Relaxed structures from a DFT study of the reaction O-H* + SiH3(NSi2H6) → O-SiH3* + disilazane (first ligand exchange) on amorphous SiO2 with 4.1 OH per nm²

They can include metastable forms and reference structures, such as a clean host or a free molecule. Learned potentials proposed many of the starting structures, and made any amorphous part.

A slab (H21NO60Si32), relaxed in r2SCAN+rVV10 with the first 34 atoms held:
114
Lattice="12.0481 0 0 -0.1842 12.0409 0 0 0 27.5" pbc="T T F"
H 6.495 8.504 6
H 1.397 2.37 6.221
H 5.891 4.253 6.189
H 11.44 11.547 6.235
O 0.269 11.591 6.618
O 0.771 2.226 6.933
O 8.161 3.645 7.092
H 10.633 4.226 7.212
Si 6.606 3.958 7.436
Si 6.571 8.685 7.449
Si 0.771 0.764 7.654
O 7.192 10.182 7.743
H 2.94 4.14 7.884
Si 9.444 3.98 8.027
O 5.941 2.668 8.148
O 7.549 7.546 8.092
O 5.076 8.57 8.086
O 2.237 0.405 8.21
O 6.488 5.182 8.481
O 9.145 0.083 8.704
O 11.695 0.874 8.784
O 9.067 5.368 8.81
O 3.884 10.753 8.875
O 9.703 2.679 8.951
Si 7.654 6.183 8.968
Si 7.948 10.878 9
Si 3.326 0.06 9.347
Si 10.2 1.178 9.301
Si 4.285 9.267 9.312
O 8.806 9.659 9.647
O 2.968 8.441 9.835
O 6.863 11.426 10.101
O 5.329 9.28 10.562
O 2.308 11.819 10.685
Si 3.021 4.297 9.33
O 3.016 5.892 9.458
O 4.469 1.164 9.66
Si 5.364 2.513 9.666
O 4.392 3.75 9.989
O 1.819 3.584 10.153
O 7.313 6.42 10.532
Si 2.847 7.02 10.572
O 6.53 2.603 10.805
O 10.345 1.097 10.903
Si 9.194 9.466 11.217
O 1.402 6.783 11.269
O 11.732 3.286 11.527
O 10.671 10.001 11.521
O 4.132 7.028 11.577
Si 1.3 3.317 11.667
O 8.995 7.954 11.711
Si 7.105 11.486 11.702
O 9.038 3.183 11.752
Si 10.455 2.378 11.9
Si 4.96 8.399 11.911
Si 7.615 2.432 11.996
Si 7.652 7.072 11.966
Si 1.999 0.278 12.139
O 7.959 0.854 12.074
O 8.169 10.352 12.104
O 1.939 1.914 12.221
O 0.321 11.789 12.377
O 6.405 7.989 12.495
O 1.698 4.579 12.636
Si 1.168 6.128 12.744
O 5.853 11.307 12.709
Si 11.404 10.591 12.835
O 3.971 9.259 12.852
O 7.937 6.02 13.149
O 11.712 6.149 13.344
O 2.756 11.621 13.268
O 10.72 1.862 13.395
O 0.203 9.342 13.407
O 7.139 2.777 13.509
O 1.959 7.193 13.699
O 10.328 11.268 13.878
Si 3.36 10.271 13.958
H 4.144 2.619 14.05
Si 1.154 8.452 14.383
H 8.002 10.326 14.399
Si 5.957 11.248 14.355
Si 10.339 0.74 14.49
Si 8.269 6.382 14.717
O 9.705 7.15 14.737
Si 7.389 1.865 14.848
H 5.157 5.174 14.766
O 7.144 10.246 14.835
O 6.271 0.708 14.912
O 8.819 1.109 14.932
Si 11.204 6.562 14.864
O 2.281 9.493 14.887
O 4.572 10.685 14.934
H 2.062 3.086 15.198
H 7.058 8.247 15.166
Si 3.437 2.54 15.349
O 7.123 7.305 15.378
O 0.152 7.735 15.432
O 8.517 5.039 15.573
O 11.351 0.794 15.746
H 3.352 1.143 15.834
H 7.867 4.345 15.801
O 11.264 5.282 15.847
H 10.379 4.92 16.014
O 7.163 2.833 16.135
H 11.475 1.628 16.205
Si 4.725 5.139 16.185
H 6.214 2.942 16.373
H 3.555 6.033 16.374
N 4.338 3.46 16.543
H 5.819 5.532 17.096
Si 4.062 2.992 18.209
H 2.644 2.598 18.405
H 4.931 1.842 18.556
H 4.383 4.149 19.077

A slab (H21NO60Si32), relaxed in r2SCAN+rVV10 with the first 34 atoms held:
114
Lattice="12.0481 0 0 -0.1842 12.0409 0 0 0 27.5" pbc="T T F"
H 6.495 8.504 6
H 1.397 2.37 6.221
H 5.891 4.253 6.189
H 11.44 11.547 6.235
O 0.269 11.591 6.618
O 0.771 2.226 6.933
O 8.161 3.645 7.092
H 10.633 4.226 7.212
Si 6.606 3.958 7.436
Si 6.571 8.685 7.449
Si 0.771 0.764 7.654
O 7.192 10.182 7.743
H 2.94 4.14 7.884
Si 9.444 3.98 8.027
O 5.941 2.668 8.148
O 7.549 7.546 8.092
O 5.076 8.57 8.086
O 2.237 0.405 8.21
O 6.488 5.182 8.481
O 9.145 0.083 8.704
O 11.695 0.874 8.784
O 9.067 5.368 8.81
O 3.884 10.753 8.875
O 9.703 2.679 8.951
Si 7.654 6.183 8.968
Si 7.948 10.878 9
Si 3.326 0.06 9.347
Si 10.2 1.178 9.301
Si 4.285 9.267 9.312
O 8.806 9.659 9.647
O 2.968 8.441 9.835
O 6.863 11.426 10.101
O 5.329 9.28 10.562
O 2.308 11.819 10.685
Si 3.017 4.295 9.33
O 3.022 5.892 9.453
O 4.472 1.163 9.66
Si 5.367 2.513 9.669
O 4.384 3.744 9.989
O 1.805 3.603 10.158
O 7.316 6.427 10.532
Si 2.853 7.018 10.567
O 6.533 2.617 10.806
O 10.347 1.095 10.903
Si 9.201 9.474 11.212
O 1.405 6.779 11.264
O 10.686 10.003 11.488
O 11.728 3.274 11.557
O 4.134 7.028 11.575
Si 1.297 3.315 11.672
O 9.002 7.961 11.717
Si 7.106 11.485 11.705
O 9.039 3.173 11.79
Si 10.452 2.358 11.923
Si 4.96 8.4 11.911
Si 7.603 2.431 12.015
Si 7.655 7.085 11.961
Si 2.017 0.287 12.142
O 7.957 0.856 12.054
O 8.182 10.358 12.102
O 1.954 1.921 12.215
O 0.341 11.79 12.376
O 6.405 7.99 12.499
O 1.689 4.578 12.649
Si 1.178 6.128 12.737
O 5.866 11.298 12.726
O 3.964 9.255 12.847
Si 11.421 10.587 12.803
O 7.95 6.031 13.143
O 2.78 11.633 13.263
O 10.728 1.82 13.412
O 11.718 6.154 13.351
O 0.212 9.322 13.359
O 7.105 2.76 13.519
O 1.963 7.203 13.689
O 10.35 11.232 13.857
Si 3.374 10.283 13.953
H 4.445 5.482 14.344
Si 1.168 8.476 14.358
Si 5.964 11.247 14.377
Si 10.295 0.69 14.484
H 8.011 10.336 14.463
Si 8.27 6.37 14.707
Si 11.218 6.61 14.849
O 9.707 7.143 14.768
O 6.242 0.699 14.944
O 8.759 1.011 14.851
Si 7.357 1.859 14.874
O 2.274 9.52 14.874
O 7.137 10.224 14.855
O 4.579 10.661 14.94
H 6.982 8.166 15.199
O 7.108 7.229 15.412
O 0.162 7.772 15.423
O 8.45 4.972 15.52
H 2.43 5.299 15.629
Si 3.855 5.759 15.678
O 11.236 0.745 15.798
H 4.12 2.554 15.774
H 9.335 4.854 15.899
O 11.189 5.329 15.863
H 3.892 7.211 15.967
H 7.517 3.685 16.079
O 7.204 2.764 16.184
H -0.022 4.958 16.157
H 10.984 1.32 16.521
N 4.613 4.869 16.953
Si 4.121 3.206 17.107
H 2.725 3.145 17.628
H 7.055 5.271 17.988
H 5.008 2.498 18.055
Si 5.617 5.583 18.175
H 5.431 7.051 18.16
H 5.212 5.048 19.502

A slab (H21NO60Si32), relaxed in r2SCAN+rVV10 with the first 34 atoms held:
114
Lattice="12.0481 0 0 -0.1842 12.0409 0 0 0 27.5" pbc="T T F"
H 6.495 8.504 6
H 1.397 2.37 6.221
H 5.891 4.253 6.189
H 11.44 11.547 6.235
O 0.269 11.591 6.618
O 0.771 2.226 6.933
O 8.161 3.645 7.092
H 10.633 4.226 7.212
Si 6.606 3.958 7.436
Si 6.571 8.685 7.449
Si 0.771 0.764 7.654
O 7.192 10.182 7.743
H 2.94 4.14 7.884
Si 9.444 3.98 8.027
O 5.941 2.668 8.148
O 7.549 7.546 8.092
O 5.076 8.57 8.086
O 2.237 0.405 8.21
O 6.488 5.182 8.481
O 9.145 0.083 8.704
O 11.695 0.874 8.784
O 9.067 5.368 8.81
O 3.884 10.753 8.875
O 9.703 2.679 8.951
Si 7.654 6.183 8.968
Si 7.948 10.878 9
Si 3.326 0.06 9.347
Si 10.2 1.178 9.301
Si 4.285 9.267 9.312
O 8.806 9.659 9.647
O 2.968 8.441 9.835
O 6.863 11.426 10.101
O 5.329 9.28 10.562
O 2.308 11.819 10.685
Si 3.013 4.296 9.326
O 3.025 5.893 9.447
O 4.472 1.164 9.661
Si 5.364 2.517 9.669
O 4.377 3.744 9.989
O 1.797 3.601 10.146
O 7.344 6.421 10.545
Si 2.853 7.017 10.562
O 6.52 2.643 10.814
O 10.348 1.093 10.901
O 1.401 6.779 11.246
Si 9.189 9.487 11.218
O 10.676 10.017 11.481
O 11.734 3.261 11.56
O 4.127 7.027 11.578
O 9.047 3.192 11.749
Si 1.3 3.306 11.661
O 9.008 7.978 11.736
Si 7.098 11.499 11.708
Si 10.445 2.361 11.913
Si 4.958 8.399 11.909
O 7.956 0.875 12.017
Si 7.616 2.449 11.998
Si 7.668 7.09 11.978
Si 2.004 0.283 12.134
O 8.168 10.371 12.103
O 1.97 1.917 12.203
O 0.319 11.81 12.341
O 6.401 7.987 12.489
O 1.697 4.569 12.634
Si 1.146 6.11 12.702
O 5.846 11.355 12.729
Si 11.444 10.576 12.784
O 3.967 9.254 12.854
O 7.971 6.08 13.198
O 11.673 6.132 13.271
O 0.265 9.317 13.296
O 2.731 11.611 13.275
O 10.677 1.826 13.411
O 7.18 2.775 13.525
O 1.925 7.139 13.706
O 10.42 11.198 13.891
Si 3.34 10.26 13.958
Si 1.126 8.431 14.345
H 3.828 3.071 14.393
Si 5.905 11.346 14.383
Si 10.309 0.659 14.465
H 4.249 5.699 14.614
O 8.722 0.813 14.751
Si 8.171 6.452 14.782
O 6.19 0.806 14.945
Si 7.438 1.837 14.855
Si 11.33 6.365 14.874
O 2.261 9.455 14.874
O 7.124 10.397 14.9
O 4.538 10.707 14.93
H 7.986 10.831 14.901
H 1.527 2.508 14.986
H 7.349 8.663 14.982
O 9.757 6.524 15.064
O 7.37 7.738 15.283
O 0.06 7.741 15.355
Si 2.861 2.9 15.501
O 11.836 5.094 15.737
O 7.545 5.263 15.714
O 11.204 0.794 15.801
H 0.746 4.94 15.788
H 7.644 3.692 16.042
Si 3.819 5.733 16.028
O 7.577 2.72 16.171
H 6.739 5.534 16.172
H 11.172 1.62 16.288
H 3.336 1.847 16.433
N 2.709 4.428 16.36
H 3.188 7.021 16.392
H 5.037 5.594 16.889
H 1.046 3.247 17.996
Si 2.098 4.292 18.001
H 1.534 5.599 18.412
H 3.174 3.898 18.943

A slab (H21NO60Si32), relaxed in r2SCAN+rVV10 with the first 34 atoms held:
114
Lattice="12.0481 0 0 -0.1842 12.0409 0 0 0 27.5" pbc="T T F"
H 6.495 8.504 6
H 1.397 2.37 6.221
H 5.891 4.253 6.189
H 11.44 11.547 6.236
O 0.269 11.59 6.618
O 0.771 2.226 6.933
O 8.161 3.645 7.092
H 10.634 4.226 7.212
Si 6.606 3.958 7.436
Si 6.571 8.685 7.449
Si 0.771 0.764 7.654
O 7.192 10.182 7.744
H 2.94 4.14 7.884
Si 9.444 3.98 8.027
O 5.941 2.668 8.148
O 7.549 7.546 8.092
O 5.076 8.57 8.086
O 2.237 0.405 8.21
O 6.488 5.182 8.481
O 9.145 0.083 8.704
O 11.695 0.874 8.784
O 9.067 5.368 8.81
O 3.884 10.753 8.875
O 9.703 2.679 8.951
Si 7.654 6.183 8.968
Si 7.948 10.878 9
Si 3.326 0.06 9.346
Si 10.2 1.178 9.301
Si 4.285 9.267 9.312
O 8.806 9.659 9.647
O 2.968 8.441 9.835
O 6.863 11.426 10.101
O 5.329 9.28 10.562
O 2.308 11.819 10.685
Si 3.013 4.295 9.33
O 3.009 5.891 9.461
O 4.471 1.164 9.66
Si 5.365 2.515 9.669
O 4.382 3.746 9.989
O 1.802 3.596 10.155
O 7.314 6.42 10.533
Si 2.851 7.021 10.574
O 6.531 2.624 10.805
O 10.351 1.094 10.903
Si 9.199 9.471 11.214
O 1.412 6.788 11.289
O 10.688 9.985 11.501
O 11.73 3.277 11.561
O 4.135 7.029 11.577
Si 1.298 3.311 11.67
O 8.997 7.958 11.711
Si 7.109 11.49 11.705
O 9.045 3.178 11.777
Si 10.454 2.358 11.921
Si 4.959 8.403 11.911
O 7.958 0.864 12.045
Si 7.609 2.438 12.008
Si 7.65 7.084 11.96
Si 2.012 0.279 12.142
O 8.186 10.365 12.101
O 1.948 1.912 12.208
O 0.34 11.773 12.378
O 6.406 8 12.492
O 1.702 4.571 12.646
O 5.867 11.313 12.725
Si 1.188 6.12 12.756
O 3.963 9.258 12.849
Si 11.428 10.566 12.814
O 7.935 6.045 13.159
O 2.774 11.633 13.273
O 10.723 1.816 13.409
O 11.725 6.141 13.36
O 0.228 9.306 13.371
O 7.125 2.774 13.515
O 1.976 7.174 13.726
O 10.36 11.218 13.87
Si 3.375 10.281 13.959
H 4.006 3.019 14.169
H 4.906 5.584 14.241
Si 1.181 8.456 14.376
Si 5.96 11.278 14.376
Si 10.301 0.682 14.481
H 8.036 10.441 14.544
Si 8.249 6.466 14.709
O 9.71 7.196 14.724
O 8.755 0.982 14.835
Si 11.201 6.615 14.844
O 6.233 0.733 14.937
Si 7.376 1.87 14.868
O 2.288 9.505 14.886
O 7.143 10.269 14.865
O 4.582 10.674 14.938
H 1.735 2.753 15.031
H 7.053 8.357 15.113
O 7.118 7.415 15.34
Si 3.147 3.062 15.374
O 0.163 7.756 15.436
O 8.366 5.12 15.616
Si 4.569 5.729 15.677
O 11.24 0.739 15.795
H 9.268 4.966 15.945
O 11.096 5.341 15.855
H 4.154 7.115 15.997
H 7.515 3.723 16.055
N 3.222 4.669 16.051
O 7.264 2.785 16.171
H 3.606 2.039 16.349
H 11.876 4.991 16.305
H 11.073 1.417 16.451
H 5.733 5.357 16.512
H 1.002 4.246 17.342
Si 2.298 4.99 17.469
H 1.999 6.436 17.587
H 2.918 4.506 18.727

A slab (H12O60Si29), relaxed in r2SCAN+rVV10 with the first 34 atoms held:
101
Lattice="12.0481 0 0 -0.1842 12.0409 0 0 0 27.5" pbc="T T F"
H 6.495 8.504 6
H 1.397 2.37 6.221
H 5.891 4.253 6.189
H 11.44 11.547 6.236
O 0.269 11.59 6.618
O 0.771 2.226 6.933
O 8.161 3.645 7.092
H 10.634 4.226 7.212
Si 6.606 3.958 7.436
Si 6.571 8.685 7.449
Si 0.771 0.764 7.654
O 7.192 10.182 7.744
H 2.94 4.14 7.884
Si 9.444 3.98 8.027
O 5.941 2.668 8.148
O 7.549 7.546 8.092
O 5.076 8.57 8.086
O 2.237 0.405 8.21
O 6.488 5.182 8.481
O 9.145 0.083 8.704
O 11.695 0.874 8.784
O 9.067 5.368 8.81
O 3.884 10.753 8.875
O 9.703 2.679 8.951
Si 7.654 6.183 8.968
Si 7.948 10.878 9
Si 3.326 0.06 9.346
Si 10.2 1.178 9.301
Si 4.285 9.267 9.312
O 8.806 9.659 9.647
O 2.968 8.441 9.835
O 6.863 11.426 10.101
O 5.329 9.28 10.562
O 2.308 11.819 10.685
Si 3.013 4.294 9.331
O 3.011 5.891 9.459
O 4.472 1.164 9.661
Si 5.366 2.515 9.67
O 4.383 3.746 9.988
O 1.805 3.597 10.161
O 7.32 6.42 10.536
Si 2.853 7.019 10.571
O 6.532 2.626 10.807
O 10.349 1.09 10.902
Si 9.199 9.472 11.214
O 1.41 6.785 11.28
O 10.689 9.989 11.492
O 11.73 3.266 11.562
O 4.136 7.027 11.576
Si 1.298 3.308 11.675
O 9 7.959 11.715
Si 7.108 11.489 11.705
O 9.047 3.174 11.786
Si 10.453 2.35 11.924
Si 4.96 8.402 11.91
O 7.96 0.862 12.04
Si 7.608 2.436 12.01
Si 7.653 7.084 11.964
Si 2.015 0.281 12.143
O 8.185 10.364 12.102
O 1.955 1.915 12.221
O 0.34 11.781 12.369
O 6.407 8.001 12.49
O 1.687 4.571 12.653
Si 1.179 6.122 12.746
O 5.866 11.316 12.726
O 3.963 9.256 12.846
Si 11.434 10.569 12.803
O 7.933 6.05 13.169
O 11.713 6.148 13.349
O 2.77 11.623 13.269
O 10.724 1.805 13.413
O 0.239 9.308 13.351
O 7.122 2.765 13.518
O 1.967 7.168 13.722
O 10.374 11.213 13.868
Si 3.373 10.276 13.957
Si 1.178 8.456 14.366
Si 5.954 11.278 14.378
Si 10.29 0.672 14.481
H 8.02 10.415 14.5
Si 8.232 6.465 14.725
O 9.7 7.186 14.746
O 8.737 0.945 14.813
Si 11.195 6.621 14.835
O 6.218 0.732 14.944
Si 7.373 1.857 14.869
O 2.286 9.499 14.884
O 7.138 10.269 14.863
O 4.578 10.67 14.938
H 7.029 8.347 15.136
O 7.109 7.408 15.365
O 0.153 7.766 15.423
O 8.345 5.115 15.628
O 11.199 0.783 15.814
O 11.117 5.34 15.849
H 9.245 4.949 15.951
H 7.532 3.707 16.058
H 11.921 4.894 16.119
O 7.318 2.761 16.181
H 10.814 1.195 16.588

A slab (H14O60Si30), relaxed in r2SCAN+rVV10 with the first 34 atoms held:
104
Lattice="12.0481 0 0 -0.1842 12.0409 0 0 0 27.5" pbc="T T F"
H 6.495 8.504 6
H 1.397 2.37 6.221
H 5.891 4.253 6.189
H 11.44 11.547 6.235
O 0.269 11.591 6.618
O 0.771 2.226 6.933
O 8.161 3.645 7.092
H 10.633 4.226 7.212
Si 6.606 3.958 7.436
Si 6.571 8.685 7.449
Si 0.771 0.764 7.654
O 7.192 10.182 7.743
H 2.94 4.14 7.884
Si 9.444 3.98 8.027
O 5.941 2.668 8.148
O 7.549 7.546 8.092
O 5.076 8.57 8.086
O 2.237 0.405 8.21
O 6.488 5.182 8.481
O 9.145 0.083 8.704
O 11.695 0.874 8.784
O 9.067 5.368 8.81
O 3.884 10.753 8.875
O 9.703 2.679 8.951
Si 7.654 6.183 8.968
Si 7.948 10.878 9
Si 3.326 0.06 9.347
Si 10.2 1.178 9.301
Si 4.285 9.267 9.312
O 8.806 9.659 9.647
O 2.968 8.441 9.835
O 6.863 11.426 10.101
O 5.329 9.28 10.562
O 2.308 11.819 10.685
Si 3.018 4.295 9.33
O 3.014 5.891 9.456
O 4.47 1.165 9.661
Si 5.368 2.514 9.67
O 4.388 3.748 9.987
O 1.813 3.591 10.16
O 7.324 6.418 10.537
Si 2.854 7.019 10.569
O 6.528 2.619 10.812
O 10.354 1.096 10.901
Si 9.199 9.473 11.215
O 1.41 6.779 11.274
O 11.732 3.28 11.549
O 10.684 10 11.5
O 4.138 7.026 11.573
Si 1.3 3.31 11.672
O 9.005 7.959 11.712
Si 7.109 11.49 11.706
O 9.041 3.183 11.768
Si 10.451 2.368 11.907
Si 4.964 8.399 11.91
O 7.969 0.861 12.038
Si 7.61 2.434 12.011
Si 7.66 7.082 11.966
Si 2.015 0.278 12.143
O 8.182 10.362 12.102
O 1.945 1.913 12.226
O 0.34 11.781 12.388
O 6.411 7.998 12.487
O 1.693 4.569 12.652
Si 1.181 6.12 12.743
O 5.866 11.322 12.727
O 3.969 9.251 12.849
Si 11.426 10.571 12.816
O 7.946 6.053 13.171
O 11.717 6.137 13.346
O 2.776 11.62 13.263
O 10.72 1.832 13.399
O 0.223 9.308 13.368
O 7.141 2.76 13.524
O 1.966 7.173 13.712
O 10.366 11.224 13.881
Si 3.375 10.272 13.956
Si 1.173 8.45 14.37
Si 5.957 11.278 14.38
Si 10.301 0.697 14.469
H 8.028 10.433 14.539
Si 8.239 6.465 14.731
O 8.756 0.947 14.829
Si 11.197 6.599 14.837
O 9.708 7.186 14.759
O 6.233 0.731 14.947
Si 7.388 1.857 14.882
O 2.281 9.501 14.88
O 7.136 10.264 14.863
O 4.577 10.674 14.937
H 7.037 8.349 15.138
O 7.112 7.409 15.362
O 0.156 7.746 15.424
O 8.344 5.114 15.632
H 1.736 0.803 15.676
H 0.675 2.958 15.677
O 11.225 0.889 15.773
H 11.816 4.648 15.841
O 11.113 5.306 15.829
H 9.25 4.938 15.937
H 7.531 3.708 16.073
Si 0.594 1.571 16.224
O 7.304 2.764 16.187
H 0.644 1.627 17.697

A slab (H14O60Si30), relaxed in r2SCAN+rVV10 with the first 34 atoms held:
104
Lattice="12.0481 0 0 -0.1842 12.0409 0 0 0 27.5" pbc="T T F"
H 6.495 8.504 6
H 1.397 2.37 6.221
H 5.891 4.253 6.189
H 11.44 11.547 6.235
O 0.269 11.591 6.618
O 0.771 2.226 6.933
O 8.161 3.645 7.092
H 10.633 4.226 7.212
Si 6.606 3.958 7.436
Si 6.571 8.685 7.449
Si 0.771 0.764 7.654
O 7.192 10.182 7.743
H 2.94 4.14 7.884
Si 9.444 3.98 8.027
O 5.941 2.668 8.148
O 7.549 7.546 8.092
O 5.076 8.57 8.086
O 2.237 0.405 8.21
O 6.488 5.182 8.481
O 9.145 0.083 8.704
O 11.695 0.874 8.784
O 9.067 5.368 8.81
O 3.884 10.753 8.875
O 9.703 2.679 8.951
Si 7.654 6.183 8.968
Si 7.948 10.878 9
Si 3.326 0.06 9.347
Si 10.2 1.178 9.301
Si 4.285 9.267 9.312
O 8.806 9.659 9.647
O 2.968 8.441 9.835
O 6.863 11.426 10.101
O 5.329 9.28 10.562
O 2.308 11.819 10.685
Si 3.018 4.295 9.33
O 3.015 5.892 9.457
O 4.47 1.165 9.661
Si 5.368 2.514 9.67
O 4.388 3.747 9.988
O 1.812 3.594 10.16
O 7.321 6.418 10.536
Si 2.853 7.019 10.571
O 6.529 2.619 10.813
O 10.353 1.095 10.902
Si 9.198 9.47 11.214
O 1.41 6.781 11.276
O 11.73 3.279 11.549
O 10.687 9.99 11.493
O 4.135 7.029 11.577
Si 1.298 3.311 11.671
O 9.002 7.958 11.712
Si 7.11 11.49 11.705
O 9.042 3.182 11.771
Si 10.451 2.366 11.909
Si 4.961 8.402 11.911
O 7.97 0.86 12.038
Si 7.611 2.433 12.012
Si 7.655 7.082 11.966
Si 2.011 0.28 12.142
O 8.182 10.361 12.102
O 1.945 1.914 12.223
O 0.335 11.781 12.375
O 6.408 8 12.488
O 1.689 4.569 12.653
Si 1.179 6.121 12.744
O 5.867 11.323 12.726
O 3.966 9.259 12.846
Si 11.429 10.566 12.806
O 7.939 6.053 13.172
O 11.713 6.141 13.344
O 2.764 11.624 13.271
O 10.723 1.829 13.401
O 0.234 9.31 13.358
O 7.144 2.758 13.526
O 1.966 7.171 13.715
O 10.364 11.214 13.868
Si 3.373 10.276 13.957
Si 1.175 8.452 14.369
Si 5.958 11.278 14.379
Si 10.309 0.684 14.462
H 8.024 10.416 14.514
Si 8.233 6.471 14.731
O 8.765 0.944 14.826
Si 11.192 6.607 14.833
O 9.702 7.192 14.755
Si 7.398 1.853 14.881
O 2.284 9.499 14.883
O 7.136 10.259 14.858
O 4.576 10.679 14.936
O 6.242 0.728 14.951
H 7.033 8.356 15.136
O 7.106 7.415 15.36
O 0.15 7.755 15.42
O 8.341 5.122 15.636
H 0.637 2.944 15.713
O 11.251 0.834 15.757
H 11.814 4.66 15.84
O 11.109 5.317 15.828
H 9.245 4.95 15.944
H 7.538 3.708 16.069
O 7.326 2.761 16.188
Si 0.171 1.838 16.605
H 1.349 1.089 17.082
H 11.472 2.435 17.734

A slab (H14O60Si30), relaxed in r2SCAN+rVV10 with the first 34 atoms held:
104
Lattice="12.0481 0 0 -0.1842 12.0409 0 0 0 27.5" pbc="T T F"
H 6.495 8.504 6
H 1.397 2.37 6.221
H 5.891 4.253 6.189
H 11.44 11.547 6.235
O 0.269 11.591 6.618
O 0.771 2.226 6.933
O 8.161 3.645 7.092
H 10.633 4.226 7.212
Si 6.606 3.958 7.436
Si 6.571 8.685 7.449
Si 0.771 0.764 7.654
O 7.192 10.182 7.743
H 2.94 4.14 7.884
Si 9.444 3.98 8.027
O 5.941 2.668 8.148
O 7.549 7.546 8.092
O 5.076 8.57 8.086
O 2.237 0.405 8.21
O 6.488 5.182 8.481
O 9.145 0.083 8.704
O 11.695 0.874 8.784
O 9.067 5.368 8.81
O 3.884 10.753 8.875
O 9.703 2.679 8.951
Si 7.654 6.183 8.968
Si 7.948 10.878 9
Si 3.326 0.06 9.347
Si 10.2 1.178 9.301
Si 4.285 9.267 9.312
O 8.806 9.659 9.647
O 2.968 8.441 9.835
O 6.863 11.426 10.101
O 5.329 9.28 10.562
O 2.308 11.819 10.685
Si 3.017 4.295 9.33
O 3.015 5.892 9.455
O 4.471 1.165 9.661
Si 5.367 2.514 9.669
O 4.386 3.747 9.988
O 1.809 3.596 10.159
O 7.322 6.418 10.536
Si 2.854 7.019 10.569
O 6.531 2.623 10.808
O 10.352 1.095 10.902
Si 9.198 9.472 11.214
O 1.409 6.78 11.273
O 11.73 3.276 11.55
O 10.686 9.991 11.497
O 4.136 7.027 11.575
Si 1.297 3.309 11.671
O 9.002 7.959 11.714
Si 7.108 11.491 11.705
O 9.043 3.181 11.776
Si 10.451 2.363 11.915
Si 4.961 8.4 11.909
O 7.965 0.863 12.037
Si 7.608 2.436 12.011
Si 7.656 7.082 11.966
Si 2.012 0.279 12.143
O 8.183 10.363 12.102
O 1.947 1.913 12.22
O 0.336 11.779 12.378
O 6.408 7.998 12.489
O 1.687 4.569 12.652
Si 1.178 6.121 12.741
O 5.865 11.32 12.724
O 3.965 9.256 12.843
Si 11.426 10.57 12.811
O 7.941 6.052 13.172
O 11.713 6.142 13.344
O 2.765 11.622 13.271
O 10.727 1.829 13.406
O 0.226 9.311 13.369
O 7.128 2.764 13.519
O 1.964 7.171 13.713
O 10.361 11.221 13.872
Si 3.375 10.274 13.955
Si 1.175 8.452 14.37
Si 5.957 11.279 14.377
Si 10.299 0.695 14.471
H 8.021 10.415 14.491
Si 8.235 6.464 14.731
O 8.749 0.956 14.812
Si 11.196 6.605 14.834
O 9.704 7.184 14.758
O 6.228 0.73 14.945
Si 7.38 1.86 14.875
O 2.289 9.494 14.881
O 7.141 10.267 14.856
O 4.579 10.672 14.935
H 7.033 8.347 15.136
O 7.111 7.409 15.365
O 0.156 7.748 15.425
O 8.341 5.113 15.633
O 11.212 0.872 15.779
O 11.111 5.315 15.832
H 11.862 4.728 15.941
H 9.244 4.929 15.936
H 7.523 3.707 16.071
O 7.296 2.763 16.183
H 0.115 10.729 16.452
Si 11.968 0.026 16.967
H 1.129 0.78 17.359
H 10.875 11.917 18.125

A slab (H14O60Si30), relaxed in r2SCAN+rVV10 with the first 34 atoms held:
104
Lattice="12.0481 0 0 -0.1842 12.0409 0 0 0 27.5" pbc="T T F"
H 6.495 8.504 6
H 1.397 2.37 6.221
H 5.891 4.253 6.189
H 11.44 11.547 6.236
O 0.269 11.59 6.618
O 0.771 2.226 6.933
O 8.161 3.645 7.092
H 10.634 4.226 7.212
Si 6.606 3.958 7.436
Si 6.571 8.685 7.449
Si 0.771 0.764 7.654
O 7.192 10.182 7.744
H 2.94 4.14 7.884
Si 9.444 3.98 8.027
O 5.941 2.668 8.148
O 7.549 7.546 8.092
O 5.076 8.57 8.086
O 2.237 0.405 8.21
O 6.488 5.182 8.481
O 9.145 0.083 8.704
O 11.695 0.874 8.784
O 9.067 5.368 8.81
O 3.884 10.753 8.875
O 9.703 2.679 8.951
Si 7.654 6.183 8.968
Si 7.948 10.878 9
Si 3.326 0.06 9.346
Si 10.2 1.178 9.301
Si 4.285 9.267 9.312
O 8.806 9.659 9.647
O 2.968 8.441 9.835
O 6.863 11.426 10.101
O 5.329 9.28 10.562
O 2.308 11.819 10.685
Si 3.018 4.295 9.33
O 3.013 5.892 9.456
O 4.47 1.165 9.661
Si 5.367 2.515 9.67
O 4.387 3.749 9.988
O 1.812 3.593 10.16
O 7.326 6.418 10.537
Si 2.854 7.019 10.57
O 6.529 2.621 10.811
O 10.356 1.096 10.902
Si 9.199 9.474 11.215
O 1.411 6.779 11.277
O 10.684 10.001 11.499
O 11.732 3.279 11.551
O 4.138 7.025 11.573
Si 1.301 3.31 11.672
O 9.007 7.96 11.712
Si 7.109 11.491 11.706
O 9.042 3.183 11.771
Si 10.452 2.367 11.909
Si 4.965 8.398 11.91
O 7.97 0.862 12.035
Si 7.61 2.434 12.011
Si 7.661 7.082 11.966
Si 2.016 0.278 12.143
O 8.181 10.362 12.102
O 1.947 1.913 12.225
O 0.342 11.78 12.389
O 6.412 7.997 12.487
O 1.693 4.568 12.654
Si 1.182 6.12 12.746
O 5.868 11.325 12.729
Si 11.427 10.571 12.815
O 3.971 9.25 12.85
O 7.947 6.053 13.171
O 2.78 11.62 13.26
O 10.723 1.83 13.401
O 11.719 6.136 13.353
O 0.222 9.307 13.367
O 7.137 2.758 13.522
O 1.968 7.174 13.714
O 10.368 11.224 13.882
Si 3.377 10.273 13.955
Si 1.174 8.452 14.37
Si 5.957 11.28 14.382
Si 10.298 0.696 14.471
H 8.028 10.432 14.539
Si 8.24 6.468 14.731
O 8.752 0.944 14.823
Si 11.198 6.602 14.842
O 9.709 7.188 14.759
Si 7.386 1.858 14.881
O 2.281 9.503 14.879
O 7.136 10.265 14.864
O 4.577 10.674 14.938
O 6.231 0.732 14.951
H 7.037 8.351 15.136
O 7.112 7.411 15.361
O 0.158 7.75 15.427
H 1.71 0.828 15.505
O 8.345 5.117 15.633
O 11.211 0.886 15.783
H 0.657 2.959 15.832
O 11.107 5.316 15.84
H 11.82 4.67 15.887
H 9.25 4.942 15.94
H 7.537 3.712 16.067
Si 0.609 1.519 16.214
O 7.308 2.768 16.184
H 0.76 1.4 17.677
